Relaxed point defects in Sn4SF6 (R3)

Each is one defect in a periodic cell, named by the atoms that it adds and removes. Nearby atoms may have rearranged, and its site needn't be the most stable one. Unless it was free, the lattice is the bulk crystal's, which may come from another functional.

One interstitial Zn atom (F36S6Sn24Zn, charge -2), loosely relaxed in r2SCAN+rVV10:
67
Lattice="0 10.0045 3.1825 -8.6642 5.0023 -3.1825 -8.6642 0 9.5475" pbc="T T T"
Zn -8.648 5.187 -1.75
F -8.244 7.174 -1.681
F -6.153 5.238 -1.407
Sn -6.076 3.595 -0.056
Sn -6.979 11.509 0.106
Sn -8.633 7.886 0.325
S -8.721 5.168 0.605
F -4.173 8.97 1.111
F -11.822 6.509 1.157
F -5.991 6.922 1.174
F -3.235 6.159 1.567
F -7.598 12.547 2.192
F -10.314 12.444 2.435
F -1.808 3.18 2.497
F -9.885 7.875 2.492
F -1.892 8.393 2.63
F -5.708 4.674 2.777
F -6.334 9.919 2.797
Sn -4.291 2.75 3.022
Sn -4.217 9.939 3.121
Sn -10.918 6.242 3.243
Sn -6.624 6.415 3.305
Sn -12.97 10.108 3.268
Sn -8.545 2.546 3.422
Sn -2.207 6.455 3.429
Sn -8.575 10.137 3.351
Sn -11.102 14.058 3.532
S -12.932 7.624 4.007
S -4.457 7.553 4.162
F -5.898 2.365 4.438
F -3.679 4.268 4.476
F -12.218 3.632 4.68
F -7.926 11.638 4.727
F -7.682 8.811 4.783
F -10.363 9.814 4.821
F -2.259 10.106 4.883
F -14.739 4.776 5.09
F -10.095 7.098 5.171
F -6.194 5.245 5.493
F -14.111 10.061 5.575
F -5.366 10.396 5.615
F -10.447 12.54 5.763
F -9.481 2.511 5.897
Sn -8.795 4.947 6.028
Sn -12.997 4.843 6.331
Sn -15.3 8.403 6.304
Sn -6.446 1.436 6.398
Sn -12.86 12.179 6.372
Sn -10.694 8.725 6.626
Sn -6.335 8.817 6.6
F -8.353 6.672 7.14
F -7.62 3.947 7.423
F -11.769 10.757 7.398
F -10.361 4.779 7.519
S -8.54 10.07 7.474
F -14.417 11.731 7.804
F -14.454 8.693 8.386
F -5.408 9.891 8.642
F -9.938 2.271 8.692
F -10.054 7.726 9.126
Sn -7.995 7.461 9.293
Sn -13.031 7.323 9.402
Sn -10.722 4.034 9.6
Sn -10.219 10.847 10.136
S -8.488 5.094 10.261
S -13.393 12.578 10.589
Sn -8.351 9.108 11.872

One interstitial Zn atom (F36S6Sn24Zn, charge -1, atomic moments summing to 0.6 μB), loosely relaxed in r2SCAN+rVV10:
67
Lattice="0 10.0045 3.1825 -8.6642 5.0023 -3.1825 -8.6642 0 9.5475" pbc="T T T"
F -8.219 6.377 -1.943
Zn -7.149 3.832 -0.192
Sn -4.726 3.035 -0.043
Sn -8.6 7.331 0.082
Sn -1.831 3.502 0.296
Sn -4.235 7.324 0.356
S -8.879 4.876 0.839
F -7.788 13.533 1.111
F -3.092 5.696 1.248
F -6.154 6.429 1.203
F -12.031 6.054 1.568
F -3.766 9.767 1.575
F -9.766 7.768 2.234
F -10.151 12.186 2.234
F -1.464 7.765 2.289
F -6.316 9.703 2.619
F -1.937 2.314 2.689
F -5.854 4.202 2.774
Sn -8.651 9.973 3.061
Sn -11.083 13.852 3.076
Sn -12.961 10.088 3.242
Sn -4.436 2.391 3.291
Sn -6.642 6.036 3.32
Sn -2.125 6.024 3.285
Sn -10.833 6.253 3.345
Sn -4.45 10.042 3.519
S -4.381 7.235 3.73
F -12.371 4.272 4.116
S -12.97 7.623 4.126
F -1.709 9.7 4.299
F -8.08 11.662 4.358
F -7.812 8.661 4.51
F -10.38 9.667 4.459
F -3.751 3.993 4.558
F -6.07 2.166 4.658
F -10.564 12.572 5.239
F -14.163 10.323 5.511
F -6.229 4.986 5.628
F -14.621 5.281 5.609
F -5.904 10.367 5.689
F -9.797 2.834 5.825
F -9.967 7.273 5.757
Sn -13.085 12.682 6.119
Sn -8.709 12.542 6.249
Sn -12.632 5.266 6.316
Sn -6.805 8.667 6.45
Sn -10.985 8.936 6.437
Sn -8.833 4.97 6.459
Sn -15.148 8.83 6.572
Sn -6.576 1.37 6.654
S -8.788 10.087 7.229
F -11.868 11.56 7.45
F -14.608 12.423 7.648
F -8.21 6.63 7.796
F -7.747 3.818 7.891
F -10.36 4.663 7.967
F -13.455 5.901 8.315
F -14.001 9.779 8.427
F -10.276 1.746 8.514
F -10.677 7.454 8.847
F -5.93 9.634 8.868
Sn -15.154 11.248 9.417
Sn -8.721 7.691 9.624
Sn -10.989 11.162 9.564
S -12.962 12.787 10.176
S -8.322 5.426 10.711
Sn -8.746 9.894 12.505

One interstitial Zn atom (F36S6Sn24Zn, charge +1, atomic moments summing to 0.7 μB), loosely relaxed in r2SCAN+rVV10:
67
Lattice="0 10.0045 3.1825 -8.6642 5.0023 -3.1825 -8.6642 0 9.5475" pbc="T T T"
F -8.091 6.46 -1.889
F -5.126 5.12 -0.751
Sn -5.179 3.144 -0.02
Sn -8.544 7.409 0.004
Sn -6.642 11.238 0
Sn -2.108 3.894 0.185
S -8.846 5.008 0.975
F -7.751 13.652 1.008
F -3.231 6.199 1.342
F -5.972 6.999 1.339
F -3.855 9.015 1.314
F -11.86 6.178 1.403
F -1.772 2.632 2.283
F -1.278 7.878 2.335
F -9.774 7.801 2.422
F -6.268 9.911 2.434
F -9.702 12.443 2.515
F -5.554 4.487 2.57
Zn -7.863 13.296 2.989
Sn -8.72 9.86 3.125
Sn -8.664 2.522 3.233
Sn -4.336 2.507 3.193
Sn -2.177 6.227 3.237
Sn -10.826 6.202 3.326
Sn -6.523 6.169 3.323
Sn -4.353 9.872 3.272
Sn -12.906 10.001 3.269
Sn -11.04 13.922 3.323
S -13.015 7.512 4.082
S -4.319 7.452 4.124
F -12.465 4.118 4.415
F -6.014 2.165 4.476
F -3.673 4.05 4.531
F -7.674 8.65 4.508
F -10.347 9.585 4.536
F -1.755 9.753 4.494
F -8.085 11.623 4.468
F -14.878 5.109 5.448
F -6.114 5.018 5.531
F -5.584 10.263 5.456
F -10.559 12.575 5.494
F -9.897 2.853 5.628
F -14.163 10.302 5.556
F -10.062 7.114 5.75
Sn -8.737 5.04 6.338
Sn -12.978 5.122 6.302
Sn -13.067 12.516 6.271
Sn -15.174 8.7 6.418
Sn -6.583 8.707 6.448
Sn -6.598 1.333 6.462
Sn -10.936 8.831 6.532
S -8.715 10.039 7.272
F -7.625 3.788 7.714
F -10.349 4.748 7.736
F -8.108 6.621 7.699
F -11.937 11.339 7.689
F -14.73 12.183 7.664
F -14.305 9.638 8.677
F -10.077 2.209 8.758
F -10.538 7.577 8.765
F -5.738 9.647 8.76
Sn -13.041 7.431 9.488
Sn -8.619 7.58 9.591
Sn -10.882 11.222 9.62
S -13.103 12.569 10.302
S -8.591 5.087 10.486
Sn -8.84 10.027 12.567

One interstitial Al atom (AlF36S6Sn24, charge +3), loosely relaxed in r2SCAN+rVV10:
67
Lattice="0 10.0045 3.1825 -8.6642 5.0023 -3.1825 -8.6642 0 9.5475" pbc="T T T"
F -7.999 6.433 -1.794
F -5.116 5.11 -0.899
Sn -4.907 3.22 -0.008
Sn -8.544 7.453 0.004
Sn -6.6 11.205 0.084
Sn -1.984 3.778 0.15
S -9.016 5.037 0.986
F -3.226 6.083 1.237
F -3.73 8.995 1.248
F -5.966 6.959 1.261
F -11.9 6.145 1.466
F -7.597 13.586 1.618
F -6.213 9.864 2.143
F -1.73 2.626 2.174
F -1.268 7.797 2.322
F -9.768 7.749 2.538
F -5.529 4.516 2.633
F -9.903 12.459 2.595
Sn -8.864 9.676 3.042
Sn -4.36 9.87 3.128
Sn -0.153 10.047 3.121
Al -8.43 13.239 3.05
Sn -2.269 6.182 3.171
Sn -4.465 2.549 3.273
Sn -6.531 6.225 3.287
Sn -12.95 10.026 3.307
Sn -8.769 2.669 3.405
Sn -11.407 14.162 3.427
Sn -10.927 6.174 3.505
S -13.089 7.511 4.14
S -4.353 7.479 4.062
F -7.727 12.076 4.056
F -12.564 4.077 4.348
F -7.627 8.701 4.399
F -10.41 9.542 4.489
F -6.1 2.248 4.577
F -3.695 4.025 4.627
F -1.751 9.763 4.574
F -9.971 2.789 5.332
F -10.569 12.688 5.481
F -14.864 5.066 5.603
F -6.172 5.113 5.569
F -14.161 10.264 5.608
F -5.57 10.332 5.568
F -9.956 7.115 5.686
Sn -13.15 12.446 6.237
Sn -12.904 5.061 6.297
Sn -8.603 5.047 6.355
Sn -15.106 8.603 6.407
Sn -6.613 8.758 6.437
Sn -6.612 1.252 6.503
Sn -10.935 8.764 6.529
S -8.753 10.104 7.142
F -11.997 11.204 7.62
F -7.529 3.715 7.701
F -10.24 4.561 7.743
F -14.736 12.102 7.654
F -8.057 6.548 7.753
F -10.502 7.52 8.689
F -5.762 9.642 8.654
F -14.354 9.571 8.761
F -9.817 2.049 8.907
Sn -13.039 7.42 9.43
Sn -10.88 11.119 9.457
Sn -8.637 7.542 9.636
S -13.001 12.494 10.254
S -8.641 4.989 10.502

One interstitial Al atom (AlF36S6Sn24, charge +1), loosely relaxed in r2SCAN+rVV10:
67
Lattice="0 10.0045 3.1825 -8.6642 5.0023 -3.1825 -8.6642 0 9.5475" pbc="T T T"
F -8.377 6.712 -2.056
F -5.107 5.182 -0.884
Sn -5.001 3.156 -0.104
Sn -8.474 7.574 0.027
Sn -2.012 3.554 0.274
S -8.708 5.165 0.912
F -3.187 6.084 1.171
F -5.915 6.793 1.288
F -3.989 8.915 1.306
F -7.653 13.962 1.384
F -11.834 6.076 1.622
F -1.352 7.918 2.315
F -9.336 7.979 2.267
F -6.55 9.274 2.539
F -5.324 4.396 2.649
F -9.356 12.61 2.624
F -1.86 2.551 2.833
Sn -2.19 6.177 3.078
Al -7.781 13.34 3.054
Sn -4.615 9.771 3.213
Sn -4.304 2.433 3.285
Sn -6.455 6.045 3.334
Sn -12.887 10.026 3.345
Sn -8.677 2.763 3.42
Sn -10.946 14.142 3.372
Sn -10.838 6.505 3.508
Sn -8.634 9.659 3.508
S -4.275 7.403 4.103
S -13.194 7.554 4.165
F -12.306 4.321 4.284
F -10.51 8.81 4.428
F -6.093 2.195 4.499
F -1.772 9.828 4.452
F -7.762 12.358 4.57
F -3.634 3.895 4.667
F -7.806 8.099 4.704
F -5.898 10.109 5.18
F -14.866 5.161 5.431
F -10.442 12.844 5.411
F -14.157 10.414 5.471
F -6.091 5.077 5.617
F -9.915 2.796 5.707
F -10.37 6.899 6.172
Sn -13.02 12.742 6.171
Sn -12.941 5.155 6.302
Sn -6.712 1.389 6.512
Sn -8.854 5.08 6.504
Sn -6.617 8.648 6.515
Sn -15.172 8.903 6.514
Sn -11.066 8.8 6.692
S -8.772 10.131 6.824
F -11.896 11.513 7.494
F -14.627 12.452 7.6
F -8.136 6.779 7.701
F -7.753 3.832 7.894
F -10.432 4.656 7.917
F -10.381 1.812 8.565
F -14.162 9.859 8.586
F -10.513 7.752 8.769
F -5.797 9.739 8.816
Sn -15.384 11.343 9.341
Sn -13.077 7.349 9.437
Sn -11.035 11.162 9.53
Sn -8.557 7.85 9.597
S -13.083 12.609 10.179
S -8.388 5.53 10.542
Sn -8.859 10.076 12.574

One interstitial Al atom (AlF36S6Sn24, charge -1), loosely relaxed in r2SCAN+rVV10:
67
Lattice="0 10.0045 3.1825 -8.6642 5.0023 -3.1825 -8.6642 0 9.5475" pbc="T T T"
F -8.076 6.515 -1.581
Al -8.619 4.862 -1.494
F -5.564 5.305 -0.99
Sn -5.699 3.435 -0.018
Sn -7.094 11.472 -0.003
Sn -2.114 3.772 0.112
Sn -8.68 7.762 0.379
S -8.826 5.16 0.894
F -11.964 6.457 1.192
F -6.031 7.019 1.185
F -4.376 9.164 1.154
F -3.366 6.095 1.503
F -7.661 13.416 2.088
F -10.029 7.911 2.245
F -1.724 2.795 2.296
F -1.949 8.4 2.374
F -5.797 4.693 2.72
F -6.171 10.472 2.916
F -10.119 12.201 2.881
Sn -4.389 2.712 3.076
Sn -4.11 10.043 3.066
Sn -10.974 6.284 3.202
Sn -2.305 6.51 3.248
Sn -6.648 6.449 3.311
Sn -8.499 2.631 3.391
Sn -8.588 10.207 3.364
Sn -11.081 13.812 3.788
S -12.938 7.726 4.026
S -4.449 7.663 4.122
F -5.978 2.442 4.495
F -3.709 4.367 4.454
F -7.951 11.753 4.672
F -9.898 7.329 4.841
F -7.554 8.967 4.794
F -1.685 9.622 4.829
F -10.271 9.947 4.778
F -14.701 4.773 5.088
F -6.227 5.322 5.419
F -14.171 10.023 5.71
F -10.452 12.66 5.687
F -5.373 10.529 5.785
F -9.343 2.547 5.921
Sn -8.948 4.904 6.067
Sn -12.866 4.75 6.228
Sn -15.428 8.408 6.281
Sn -12.98 12.028 6.338
Sn -4.341 5.168 6.37
Sn -6.444 1.458 6.478
Sn -10.603 8.625 6.494
Sn -6.305 8.876 6.645
F -8.8 6.746 7.149
F -11.8 10.657 7.286
F -7.61 4.148 7.432
S -8.565 10.133 7.466
F -10.468 4.572 7.57
F -14.488 11.602 7.811
F -12.225 13.468 7.812
F -14.684 8.685 8.391
F -5.457 9.904 8.677
F -9.79 2.195 8.824
F -10.08 7.95 9.171
Sn -8.059 7.427 9.276
Sn -13.118 7.454 9.377
Sn -10.089 10.665 9.859
S -8.63 5.059 10.303
S -13.462 12.528 10.468
Sn -8.326 9.136 11.788

One interstitial Al atom (AlF36S6Sn24, atomic moments summing to 0.6 μB), loosely relaxed in r2SCAN+rVV10:
67
Lattice="0 10.0045 3.1825 -8.6642 5.0023 -3.1825 -8.6642 0 9.5475" pbc="T T T"
F -8.368 6.731 -2.151
F -10.51 7.49 -0.321
Sn -5.043 2.89 -0.16
Sn -4.414 7.435 -0.016
Sn -8.458 7.558 -0.004
Sn -2.14 3.541 0.278
S -8.718 5.149 0.878
F -3.206 6.067 1.195
F -5.928 6.751 1.325
F -7.642 13.991 1.335
F -4.005 9.057 1.412
F -11.961 5.951 1.577
F -9.158 8.013 2.192
F -1.366 7.856 2.333
F -9.294 12.599 2.574
F -5.457 4.282 2.691
F -6.458 9.246 2.664
Al -7.724 13.36 3.012
Sn -2.17 6.087 3.09
Sn -4.353 2.389 3.241
Sn -12.888 10.035 3.263
Sn -10.922 14.092 3.262
Sn -8.702 2.732 3.359
Sn -6.48 6.009 3.356
Sn -8.593 9.642 3.442
Sn -4.544 9.835 3.378
Sn -11.012 6.302 3.482
F -12.162 4.381 4.036
S -4.277 7.176 4.138
S -13.213 7.548 4.135
F -10.5 8.921 4.419
F -1.673 9.83 4.425
F -6.111 2.129 4.474
F -3.65 3.82 4.642
F -7.735 12.391 4.564
F -7.824 8.121 4.728
F -5.958 10.167 5.293
F -10.43 12.73 5.307
F -14.857 5.227 5.5
F -14.156 10.413 5.473
F -6.158 4.976 5.68
F -9.893 2.77 5.763
F -10.298 6.926 6.102
Sn -13.014 12.729 6.091
Sn -12.954 5.248 6.45
Sn -6.725 1.381 6.524
Sn -8.865 5.033 6.513
Sn -6.667 8.637 6.537
Sn -15.151 8.899 6.518
Sn -11.056 8.804 6.585
S -8.784 10.119 6.913
F -11.867 11.56 7.451
F -14.614 12.492 7.55
F -8.142 6.733 7.707
F -7.768 3.797 7.92
F -10.454 4.659 7.941
F -13.894 5.449 8.365
F -10.431 1.8 8.564
F -14.108 9.919 8.558
F -10.541 7.675 8.757
F -5.842 9.7 8.848
Sn -15.352 11.388 9.305
Sn -11.072 11.158 9.521
Sn -8.61 7.811 9.59
S -13.067 12.69 10.108
S -8.354 5.5 10.539
Sn -8.81 10.09 12.514

One interstitial Al atom (AlF36S6Sn24, charge +2, atomic moments summing to 0.6 μB), loosely relaxed in r2SCAN+rVV10:
67
Lattice="0 10.0045 3.1825 -8.6642 5.0023 -3.1825 -8.6642 0 9.5475" pbc="T T T"
F -8.078 6.501 -1.877
F -5.138 5.12 -0.804
Sn -5.222 3.189 0.028
Sn -8.528 7.456 -0.01
Sn -6.66 11.209 0.029
Sn -2.092 3.839 0.186
S -8.85 4.98 0.938
F -3.237 6.172 1.301
F -5.957 6.983 1.307
F -3.772 9.007 1.283
F -11.8 6.125 1.426
F -7.784 13.695 1.354
F -6.271 9.876 2.235
F -1.765 2.624 2.306
F -1.245 7.827 2.341
F -9.732 7.732 2.538
F -9.702 12.502 2.531
F -5.529 4.489 2.586
Al -8.112 13.17 2.992
Sn -8.83 9.696 3.055
Sn -4.38 2.514 3.227
Sn -2.229 6.199 3.198
Sn -4.396 9.873 3.18
Sn -6.504 6.188 3.316
Sn -12.913 9.998 3.287
Sn -8.745 2.625 3.383
Sn -11.203 14.089 3.368
Sn -10.884 6.156 3.452
S -13.025 7.489 4.101
S -4.336 7.465 4.105
F -7.99 11.911 4.232
F -12.546 4.072 4.386
F -7.636 8.684 4.429
F -6.049 2.229 4.532
F -10.367 9.55 4.523
F -1.798 9.802 4.518
F -3.659 4.034 4.57
F -9.962 2.788 5.401
F -5.601 10.316 5.527
F -10.576 12.663 5.524
F -14.888 5.072 5.555
F -6.125 5.06 5.55
F -14.143 10.263 5.557
F -9.973 7.091 5.704
Sn -13.112 12.464 6.235
Sn -12.959 5.072 6.321
Sn -8.652 5.015 6.363
Sn -15.132 8.648 6.422
Sn -6.586 8.733 6.45
Sn -6.575 1.281 6.471
Sn -10.928 8.747 6.543
S -8.731 10.075 7.189
F -12.006 11.237 7.643
F -14.726 12.113 7.647
F -7.558 3.702 7.712
F -10.282 4.601 7.72
F -8.061 6.549 7.726
F -10.49 7.517 8.705
F -5.73 9.65 8.651
F -14.324 9.597 8.775
F -10.036 2.071 8.874
Sn -13.047 7.425 9.452
Sn -10.923 11.168 9.523
Sn -8.606 7.526 9.621
S -13.095 12.521 10.313
S -8.572 5.029 10.487
Sn -8.875 10.071 12.597

One interstitial Mg atom (F36MgS6Sn24, charge +2), loosely relaxed in r2SCAN+rVV10:
67
Lattice="0 10.0045 3.1825 -8.6642 5.0023 -3.1825 -8.6642 0 9.5475" pbc="T T T"
Sn -8.657 4.985 -2.898
F -8.02 6.551 -1.615
F -5.323 5.46 -0.689
Sn -2.142 3.815 0.032
Sn -8.552 7.621 0.218
Sn -6.581 11.405 0.226
Sn -6.016 3.916 0.523
F -3.094 6.485 1.073
F -3.557 9.388 1.127
S -8.126 5.265 1.331
F -5.839 7.446 1.332
F -11.922 5.941 1.412
F -7.959 13.674 1.906
F -5.993 10.245 2.227
F -5.206 4.955 2.361
F -0.979 7.675 2.416
F -9.83 7.709 2.478
F -10.388 11.93 2.543
F -10.622 14.47 2.485
F -1.837 2.418 2.645
Sn -8.829 9.999 2.935
Sn -2.214 6.111 3.001
Sn -4.082 10.308 3.036
Sn -4.139 2.257 3.201
Sn -6.454 6.472 3.217
Sn -12.978 9.812 3.226
Sn -8.545 2.636 3.252
Sn -10.835 6.063 3.322
Mg -9.258 13.334 3.343
S -4.087 7.755 3.794
S -12.995 7.399 4.118
F -8.142 11.855 4.083
F -7.547 9.017 4.297
F -10.328 9.72 4.391
F -12.938 4.233 4.502
F -5.953 1.965 4.559
F -3.669 3.86 4.572
F -10.128 2.852 4.863
F -10.209 13.002 5.114
F -6.196 4.837 5.509
F -9.81 7.168 5.532
F -14.187 10.323 5.583
F -5.277 10.068 5.677
F -15.159 4.89 6.167
Sn -8.547 5.003 6.284
Sn -3.594 8.165 6.264
Sn -6.797 8.666 6.307
Sn -6.465 1.069 6.389
Sn -15.235 8.714 6.426
Sn -10.887 8.737 6.395
Sn -13.089 12.401 6.442
Sn -13.038 5.068 6.527
S -8.723 10.108 7.117
F -7.522 3.658 7.634
F -10.276 4.49 7.587
F -8.014 6.491 7.689
F -14.777 12.139 7.668
F -12.065 10.975 7.85
F -10.436 7.561 8.45
F -5.831 9.307 8.575
F -14.504 9.673 8.895
F -9.762 2.143 8.997
Sn -13.013 7.769 9.358
Sn -10.763 11.359 9.493
Sn -8.635 7.521 9.588
S -8.681 5.036 10.423
S -12.914 12.564 10.42

One interstitial Mg atom (F36MgS6Sn24), loosely relaxed in r2SCAN+rVV10:
67
Lattice="0 10.0045 3.1825 -8.6642 5.0023 -3.1825 -8.6642 0 9.5475" pbc="T T T"
F -7.958 6.546 -1.804
F -5.473 5.369 -0.69
Sn -2.084 3.814 0.11
Sn -8.533 7.504 0.083
Sn -6.524 11.387 0.315
Sn -6.324 3.838 0.413
F -3.284 6.325 0.983
S -8.516 5.141 1.087
F -3.705 9.168 1.218
F -11.866 6.08 1.288
F -5.955 7.338 1.323
F -9.653 11.768 1.501
F -7.709 13.727 1.68
F -1.17 7.702 2.071
F -1.782 2.421 2.405
F -5.46 4.819 2.357
F -9.834 7.766 2.44
F -6.008 10.128 2.487
Mg -9.437 13.302 2.656
Sn -2.126 6.028 2.926
Sn -4.214 2.358 3.104
Sn -8.842 2.644 3.243
Sn -10.833 6.063 3.179
Sn -8.672 9.791 3.204
Sn -12.907 9.862 3.207
Sn -4.051 10.068 3.188
Sn -6.484 6.407 3.283
S -4.147 7.496 3.855
S -12.978 7.508 4.041
F -8.71 11.993 4.071
F -5.951 2.148 4.463
F -3.645 3.961 4.54
F -10.38 9.58 4.478
F -1.463 9.598 4.541
F -12.519 4.159 4.623
F -7.45 8.77 4.653
F -9.941 2.981 5.441
F -6.062 4.972 5.432
F -14.074 10.253 5.4
F -5.238 10.256 5.642
F -9.966 7.132 5.714
F -14.825 5.15 5.831
F -10.828 12.862 5.899
Sn -17.229 5.084 6.319
Sn -8.664 5.12 6.255
Sn -15.178 8.737 6.344
Sn -6.541 1.405 6.392
Sn -3.624 7.694 6.395
Sn -10.998 8.768 6.536
Sn -13.126 12.578 6.488
Sn -12.891 5.039 6.607
Sn -6.421 8.766 6.704
S -9.061 10.281 7.277
F -7.515 3.756 7.58
F -7.972 6.552 7.636
F -10.213 4.64 7.685
F -12.111 11.235 7.857
F -14.781 12.298 7.904
F -10.429 7.621 8.562
F -14.384 9.729 8.886
F -5.47 9.763 8.875
F -9.706 2.135 8.961
Sn -13.096 7.662 9.371
Sn -10.737 11.243 9.508
Sn -8.569 7.6 9.575
S -8.562 5.098 10.376
S -12.929 12.585 10.597

One interstitial Mg atom (F36MgS6Sn24, charge -1, atomic moments summing to 0.6 μB), loosely relaxed in r2SCAN+rVV10:
67
Lattice="0 10.0045 3.1825 -8.6642 5.0023 -3.1825 -8.6642 0 9.5475" pbc="T T T"
F -7.962 6.51 -1.774
F -5.45 5.396 -0.682
Sn -2.103 3.771 0.095
Sn -8.566 7.462 0.116
Sn -6.498 11.426 0.275
Sn -6.29 3.868 0.428
F -3.296 6.323 0.935
S -8.514 5.084 1.071
F -5.944 7.371 1.219
F -3.748 9.217 1.176
F -11.886 6.091 1.319
F -9.642 11.833 1.395
F -7.683 13.715 1.678
F -1.215 7.714 2
F -1.803 2.422 2.407
F -5.497 4.885 2.368
F -9.865 7.687 2.467
F -6.058 10.155 2.453
Mg -9.429 13.304 2.638
Sn -2.178 6.081 2.92
Sn -8.745 9.765 3.116
Sn -4.227 2.466 3.233
Sn -8.757 2.564 3.225
Sn -10.841 5.952 3.211
Sn -4.102 10.144 3.167
Sn -6.517 6.505 3.265
Sn -13.071 9.932 3.322
S -4.18 7.582 3.811
F -8.691 11.95 4.009
S -12.883 7.204 4.213
F -10.417 9.595 4.438
F -1.442 9.609 4.509
F -5.907 2.205 4.641
F -12.469 4.03 4.641
F -7.545 8.853 4.61
F -3.652 4.03 4.685
F -6.103 5.273 5.207
F -9.866 2.93 5.428
F -5.45 10.458 5.569
F -9.943 7.116 5.693
F -14.804 5.031 5.906
F -14.197 10.39 5.858
F -10.734 12.791 5.897
Sn -8.633 5.099 6.233
Sn -17.203 5.057 6.33
Sn -3.572 7.784 6.377
Sn -15.241 8.715 6.447
Sn -13.081 12.489 6.441
Sn -11.022 8.744 6.469
Sn -6.427 1.329 6.558
Sn -12.826 5.013 6.555
Sn -6.352 8.835 6.66
S -9.092 10.229 7.292
F -7.343 3.849 7.529
F -7.956 6.532 7.618
F -10.147 4.576 7.681
F -12.1 11.174 7.866
F -14.727 12.327 7.857
F -10.414 7.58 8.515
F -14.475 9.701 8.818
F -5.51 9.674 8.865
F -9.654 2.132 8.974
Sn -13.081 7.673 9.325
Sn -8.567 7.568 9.528
Sn -10.694 11.2 9.494
S -8.623 5.077 10.398
S -12.882 12.53 10.583

One interstitial Mg atom (F36MgS6Sn24, charge +1, atomic moments summing to 0.6 μB), loosely relaxed in r2SCAN+rVV10:
67
Lattice="0 10.0045 3.1825 -8.6642 5.0023 -3.1825 -8.6642 0 9.5475" pbc="T T T"
F -7.978 6.569 -1.832
F -5.423 5.384 -0.722
Sn -2.111 3.812 0.135
Sn -8.518 7.533 0.07
Sn -6.525 11.402 0.26
Sn -6.246 3.852 0.406
F -3.262 6.358 1.035
S -8.445 5.159 1.087
F -11.886 6.04 1.336
F -5.929 7.338 1.341
F -3.695 9.209 1.267
F -9.859 11.814 1.675
F -7.673 13.718 1.661
F -1.172 7.689 2.174
F -1.781 2.448 2.432
F -5.417 4.813 2.37
F -9.826 7.773 2.423
F -6.043 10.173 2.435
Mg -9.344 13.372 2.681
Sn -2.181 6.022 2.973
Sn -8.722 9.852 3.068
Sn -4.214 2.361 3.167
Sn -8.721 2.665 3.204
Sn -10.799 6.081 3.21
Sn -4.122 10.113 3.217
Sn -6.511 6.378 3.264
Sn -12.919 9.838 3.268
S -4.198 7.549 3.909
S -12.961 7.481 4.094
F -8.656 12.029 4.054
F -10.372 9.648 4.417
F -5.942 2.174 4.534
F -12.531 4.176 4.55
F -7.541 8.772 4.512
F -3.648 3.95 4.593
F -1.461 9.617 4.59
F -9.871 2.894 5.396
F -14.08 10.259 5.386
F -6.065 4.999 5.495
F -5.453 10.288 5.632
F -9.931 7.148 5.688
F -14.828 5.095 5.827
F -10.71 12.732 5.877
Sn -17.258 5.079 6.315
Sn -8.651 5.084 6.289
Sn -6.568 1.331 6.409
Sn -3.616 7.73 6.443
Sn -15.174 8.741 6.375
Sn -10.887 8.806 6.513
Sn -6.61 8.753 6.517
Sn -13.067 12.546 6.459
Sn -12.883 5.072 6.561
S -8.723 10.184 7.163
F -7.524 3.731 7.621
F -10.231 4.6 7.689
F -8.025 6.547 7.692
F -12.028 11.219 7.817
F -14.721 12.246 7.823
F -10.432 7.655 8.582
F -5.693 9.636 8.739
F -9.806 2.105 8.936
F -14.369 9.733 8.895
Sn -13.068 7.695 9.39
Sn -8.595 7.569 9.638
Sn -10.8 11.291 9.589
S -8.579 5.069 10.416
S -12.913 12.582 10.545

One interstitial Mg atom (F36MgS6Sn24, charge -2), loosely relaxed in r2SCAN+rVV10:
67
Lattice="0 10.0045 3.1825 -8.6642 5.0023 -3.1825 -8.6642 0 9.5475" pbc="T T T"
F -7.932 6.695 -1.849
F -5.387 5.32 -0.98
Sn -6.432 3.609 -0.308
F -10.341 7.647 -0.276
Sn -8.179 7.599 0.25
Sn -2.26 3.987 0.47
S -8.262 5.046 0.827
F -5.831 7.337 1.127
F -3.584 9.311 1.24
F -7.717 13.895 1.181
F -3.186 6.527 1.314
F -11.772 6.405 1.972
F -6.108 10.144 2.155
F -6.035 3.297 2.307
F -9.248 7.569 2.4
F -1.144 7.993 2.532
F -10.141 12.302 2.489
Sn -8.666 10.065 2.895
Sn -9.507 3.66 3.001
Sn -11.364 13.888 3.008
Sn -4.249 10.317 3.086
Sn -7.049 5.167 3.173
Sn -13.062 9.889 3.243
Sn -3.793 2.101 3.292
Sn -2.257 6.426 3.321
Sn -10.536 6.369 3.753
F -7.507 8.804 4.122
S -4.139 8.016 4.152
F -7.888 11.567 4.2
F -12.617 12.476 4.199
F -4.027 3.903 4.305
S -13.554 7.553 4.264
F -12.233 4.625 4.41
F -10.147 9.738 4.365
F -1.621 10.003 4.446
F -6.093 1.855 4.527
F -10.023 2.883 5.269
F -13.934 10.362 5.388
F -5.842 10.356 5.503
F -14.691 4.947 5.553
F -8.827 7.319 5.828
F -6.48 5.01 5.975
Mg -7.132 11.738 5.996
Sn -6.759 8.37 6.098
Sn -14.932 8.701 6.292
Sn -12.801 5.198 6.427
Sn -10.543 8.692 6.408
Sn -12.757 12.667 6.43
Sn -6.646 0.942 6.48
Sn -8.715 4.987 6.616
S -8.484 9.985 7.185
F -14.801 12.039 7.494
F -11.583 10.472 7.843
F -7.821 3.559 7.97
F -10.48 4.728 8.085
F -7.859 6.338 8.059
F -10.279 7.611 8.553
F -5.438 9.32 8.905
F -14.235 9.713 8.946
F -10.078 2.265 9.221
Sn -12.945 7.75 9.408
Sn -8.74 0.317 9.452
Sn -10.651 11.219 9.549
Sn -15.148 11.457 9.563
Sn -8.532 7.516 9.791
S -12.813 12.595 10.066
S -8.761 5.133 10.772
